Relaxed point defects in AlMgSi2CdN5 (P21)

Each is one defect in a periodic cell, named by the atoms that it adds and removes. Nearby atoms may have rearranged, and its site needn't be the most stable one. Unless it was free, the lattice is the bulk crystal's, which may come from another functional.

One Cd vacancy (Al32Cd31Mg32N160Si64, charge -1, atomic moments summing to 0.7 μB), relaxed in r2SCAN:
319
Lattice="12.9885 -10.2193 0.1688 -12.9885 -10.2193 -0.1688 1.4504 -10.2193 -13.3169" pbc="T T T"
N -8.038 -21.126 -12.619
N -1.548 -26.227 -12.536
N 1.168 -26.216 -12.46
N 4.945 -26.227 -12.462
Al -5.049 -22.978 -12.506
N -5.325 -21.117 -12.534
N -1.546 -21.114 -12.537
N 1.173 -21.112 -12.462
N 4.95 -21.122 -12.458
Al -8.27 -17.883 -12.499
N -5.321 -15.998 -12.541
N -1.536 -16.004 -12.54
N 1.179 -16.002 -12.462
N 4.953 -16.014 -12.453
N 1.175 -10.888 -12.457
Al 1.451 -28.092 -12.428
Al -1.814 -22.978 -12.445
Al 1.448 -22.987 -12.427
Al 4.684 -22.991 -12.367
N 7.669 -21.117 -12.375
N 11.446 -21.117 -12.369
Al -5.084 -17.884 -12.439
Al -1.815 -17.873 -12.44
Al 1.45 -17.877 -12.429
Al 4.687 -17.88 -12.364
N 7.667 -16.008 -12.371
Al -1.81 -12.767 -12.447
Al 1.452 -12.763 -12.426
Al 4.687 -12.761 -12.361
Al 7.948 -22.996 -12.341
Al 7.942 -17.882 -12.34
Al 11.177 -17.876 -12.279
N -6.686 -18.695 -12.008
N -0.184 -23.789 -11.878
N -0.177 -18.681 -11.881
N -0.179 -13.569 -11.88
N 6.313 -23.797 -11.808
N 6.313 -18.693 -11.786
N 6.312 -13.578 -11.789
Si -0.219 -25.528 -11.665
Cd -9.915 -20.427 -11.654
Si -6.714 -20.376 -11.749
Si -0.217 -20.42 -11.666
N 12.805 -18.678 -11.707
Si -6.716 -15.332 -11.748
Si -0.21 -15.309 -11.666
Si -0.214 -10.2 -11.663
Cd -3.436 -25.542 -11.568
Cd -3.446 -20.421 -11.565
Si 6.279 -20.435 -11.579
Cd -3.437 -15.341 -11.568
Si 6.279 -15.313 -11.577
Cd 3.065 -25.556 -11.49
Cd 3.061 -20.444 -11.489
N -9.959 -18.169 -11.526
Cd 3.064 -15.33 -11.486
N -3.458 -23.287 -11.428
Cd 9.556 -20.449 -11.398
N -3.445 -18.171 -11.426
N -3.453 -13.071 -11.429
N 3.036 -23.29 -11.347
N 3.04 -18.184 -11.347
N 9.53 -18.185 -11.26
N 3.036 -13.076 -11.348
N -6.783 -20.759 -10.026
N -6.793 -15.587 -10.023
N -0.281 -25.864 -9.93
N -0.28 -20.762 -9.934
N -0.265 -15.642 -9.933
N -0.274 -10.535 -9.929
Cd -0.089 -22.999 -9.762
N 6.215 -20.791 -9.847
Si -9.794 -17.858 -9.795
Cd -0.08 -17.886 -9.766
N 6.218 -15.657 -9.846
Cd -0.073 -12.78 -9.764
Cd 6.422 -23.066 -9.672
Si -3.323 -22.961 -9.688
Si -3.335 -17.863 -9.678
Cd 6.414 -17.897 -9.676
Si -3.318 -12.772 -9.684
Cd 6.416 -12.757 -9.679
Si 3.174 -22.977 -9.607
Si 3.183 -17.872 -9.605
Cd 12.908 -17.892 -9.594
N -9.644 -16.137 -9.567
Si 3.184 -12.759 -9.608
N -3.153 -21.241 -9.475
Si 9.673 -17.87 -9.52
N -3.114 -16.136 -9.491
N -3.136 -11.042 -9.476
N 3.355 -21.255 -9.397
N 3.364 -16.15 -9.397
N 3.365 -11.044 -9.403
N 9.852 -16.148 -9.311
N -8.519 -18.724 -9.078
N -1.992 -23.814 -8.985
N -1.969 -18.703 -8.998
Si -8.206 -15.333 -9.024
N -1.973 -13.594 -8.986
N 4.491 -23.823 -8.889
Si -1.72 -20.416 -8.939
Mg -5.035 -20.342 -8.936
N 4.513 -18.719 -8.902
Mg -5.022 -15.502 -8.929
Si -1.705 -15.312 -8.937
Si 4.786 -15.316 -8.85
N 4.513 -13.604 -8.904
Si -1.709 -10.208 -8.933
Si 4.794 -10.185 -8.872
Mg 1.509 -25.579 -8.822
Mg 1.503 -20.472 -8.822
Si 4.783 -20.437 -8.848
N 11.003 -18.711 -8.816
N -4.688 -18.334 -8.755
Mg 1.515 -15.361 -8.822
Si 11.273 -15.31 -8.765
N -4.699 -13.316 -8.761
Mg 1.528 -10.244 -8.827
N 1.784 -23.491 -8.679
Mg 8.002 -20.483 -8.737
N 1.794 -18.387 -8.679
Mg 8.003 -15.359 -8.738
N 1.795 -13.278 -8.678
N 1.795 -8.154 -8.683
N 8.283 -18.393 -8.595
N 8.282 -13.283 -8.599
N -1.483 -20.906 -7.268
Mg -8.134 -17.91 -7.266
N -7.972 -15.786 -7.349
N -1.478 -15.798 -7.266
N -1.477 -10.691 -7.264
N 5.012 -20.916 -7.178
N 5.015 -15.806 -7.182
Mg -8.208 -12.827 -7.174
N 5.016 -10.685 -7.196
Mg -1.721 -23.026 -7.097
Si -4.955 -17.892 -7.125
Mg -1.731 -17.927 -7.106
N 11.506 -15.8 -7.097
Si -4.956 -12.797 -7.1
Mg -1.716 -12.82 -7.095
Mg -1.713 -7.709 -7.093
Si 1.535 -23.001 -7.007
Si 1.537 -17.892 -7.009
Mg 4.778 -17.931 -7.008
N -5.162 -16.144 -6.965
Si 1.541 -12.781 -7.01
Mg 4.781 -12.803 -7.021
N -5.164 -11.046 -6.994
Si 1.552 -7.667 -7.009
N 1.332 -21.255 -6.905
Si 8.03 -17.896 -6.924
N 1.336 -16.146 -6.905
Si 8.027 -12.771 -6.937
N 1.34 -11.034 -6.91
N 1.333 -5.922 -6.907
N 7.827 -16.151 -6.824
N 7.823 -11.031 -6.846
N -6.366 -18.705 -6.485
N -6.377 -13.587 -6.482
N 0.112 -23.808 -6.409
N 0.114 -18.698 -6.409
Mg -9.813 -15.382 -6.392
Si -6.579 -15.334 -6.386
N 0.12 -13.59 -6.407
N 0.127 -8.481 -6.41
Mg -3.343 -20.464 -6.326
Si -0.091 -20.443 -6.307
N 6.611 -18.706 -6.321
Mg -3.335 -15.376 -6.313
Si -0.087 -15.336 -6.307
N 6.609 -13.591 -6.329
Mg -3.331 -10.268 -6.307
Si -0.08 -10.226 -6.308
Mg 3.165 -20.483 -6.217
Si 6.407 -20.453 -6.217
Mg 3.169 -15.37 -6.22
Si 6.407 -15.336 -6.223
N -10.061 -13.247 -6.215
Mg 3.184 -10.242 -6.238
Si 6.409 -10.221 -6.233
N -3.565 -18.347 -6.122
Mg 9.656 -15.366 -6.138
Si 12.901 -15.335 -6.138
N -3.562 -13.246 -6.13
N 2.936 -13.245 -6.054
N -3.564 -8.139 -6.134
N 2.958 -8.119 -6.065
N 2.931 -18.357 -6.048
N 9.42 -13.241 -5.971
N -6.838 -15.82 -4.711
N -6.836 -10.717 -4.714
N -0.342 -20.933 -4.635
Mg -6.552 -17.907 -4.594
N -0.342 -15.823 -4.635
N 6.154 -15.827 -4.552
Mg -6.556 -12.803 -4.572
N -0.339 -10.716 -4.636
N 6.154 -10.722 -4.558
N -0.341 -5.607 -4.636
Mg -0.063 -23.018 -4.494
Si -3.336 -17.864 -4.466
Mg -0.065 -17.91 -4.494
Si -9.83 -12.755 -4.546
Si -3.335 -12.755 -4.464
Mg -0.059 -12.802 -4.494
Mg -0.054 -7.692 -4.496
Si -3.335 -7.647 -4.464
Si 3.16 -17.866 -4.377
Mg 6.431 -17.915 -4.4
N -3.059 -16.146 -4.41
Si 3.164 -12.753 -4.387
Mg 6.434 -12.802 -4.415
N -3.061 -11.038 -4.415
Si 3.172 -7.644 -4.393
N 3.433 -21.259 -4.327
N 3.435 -16.15 -4.332
Si 9.651 -12.752 -4.303
N 3.437 -11.037 -4.341
N 9.927 -11.036 -4.257
N 3.436 -5.927 -4.325
N 9.929 -16.15 -4.25
N -8.407 -13.582 -3.993
N -1.91 -18.693 -3.91
N -1.908 -13.581 -3.916
N -1.906 -8.474 -3.922
N 4.583 -18.693 -3.826
Si -8.225 -15.304 -3.788
N 4.586 -13.587 -3.836
N 11.076 -13.585 -3.755
Si -8.227 -10.196 -3.786
N 4.589 -8.476 -3.831
Si -1.734 -20.416 -3.712
Si -1.732 -15.305 -3.709
Si -1.73 -10.197 -3.712
Si -1.732 -5.088 -3.713
Cd -4.964 -15.332 -3.639
Cd 1.532 -15.331 -3.556
Si 4.764 -15.31 -3.623
N -11.265 -13.09 -3.553
Cd -4.966 -10.221 -3.628
Cd 1.537 -10.22 -3.56
Si 4.768 -10.199 -3.631
Cd 1.532 -5.112 -3.556
Cd 1.53 -20.438 -3.549
N -4.769 -18.198 -3.465
Cd 8.024 -15.333 -3.467
N -4.767 -13.089 -3.466
Cd 8.023 -10.217 -3.479
N -4.766 -7.981 -3.465
N 1.723 -18.198 -3.387
N 1.73 -13.088 -3.39
N 1.735 -7.981 -3.391
N 8.222 -13.09 -3.304
N -1.594 -15.617 -1.968
N -8.083 -10.505 -2.048
N -1.59 -10.51 -1.971
N -1.587 -5.399 -1.973
N 4.906 -15.624 -1.886
Cd -8.109 -12.759 -1.902
N 4.906 -10.518 -1.888
N 4.905 -5.402 -1.879
Cd -1.619 -17.877 -1.827
Cd -1.619 -12.769 -1.825
N 11.397 -10.514 -1.802
Cd -1.614 -7.661 -1.827
Si 1.659 -17.861 -1.651
Cd 4.883 -17.891 -1.708
Si 1.664 -12.754 -1.657
Cd 4.883 -12.78 -1.742
Cd 11.376 -12.772 -1.662
Si -4.833 -12.75 -1.733
Cd 4.884 -7.662 -1.747
Si -4.831 -7.643 -1.725
Si 1.668 -7.645 -1.657
Si 1.664 -2.532 -1.651
Si 8.159 -12.755 -1.571
N -11.358 -11.012 -1.608
Si 8.156 -7.645 -1.567
N -4.866 -16.125 -1.52
N -4.869 -11.011 -1.519
N -4.858 -5.901 -1.527
N 1.623 -16.12 -1.446
N 1.631 -11.014 -1.445
N 8.125 -11.015 -1.36
N 1.633 -5.906 -1.442
Al -6.495 -15.319 -0.97
Al -9.73 -10.195 -1.018
Al -6.499 -10.192 -0.95
Al -3.235 -5.098 -0.95
Al 0 -20.428 -0.89
N 0.265 -18.552 -0.862
Al -3.241 -15.317 -0.949
Al -0.003 -15.318 -0.892
Al 3.256 -15.325 -0.869
N -6.22 -13.446 -0.94
N -3.506 -13.45 -0.858
N 0.274 -13.442 -0.861
Al -3.241 -10.205 -0.948
Al -0.001 -10.211 -0.894
Al 3.259 -10.212 -0.871
N -6.208 -8.323 -0.92
N -3.495 -8.338 -0.86
N 0.279 -8.336 -0.863
Al 0.002 -5.1 -0.892
Al 3.259 -5.099 -0.865
N 0.275 -3.225 -0.859
N 2.975 -18.552 -0.772
Al 6.495 -15.33 -0.799
N 2.988 -13.453 -0.782
N 6.774 -13.449 -0.776
Al 6.495 -10.215 -0.808
Al 9.751 -10.21 -0.783
N 2.994 -8.344 -0.778
N 6.769 -8.339 -0.771
N 2.989 -3.234 -0.776
N 9.487 -13.45 -0.695
N 9.482 -8.343 -0.69
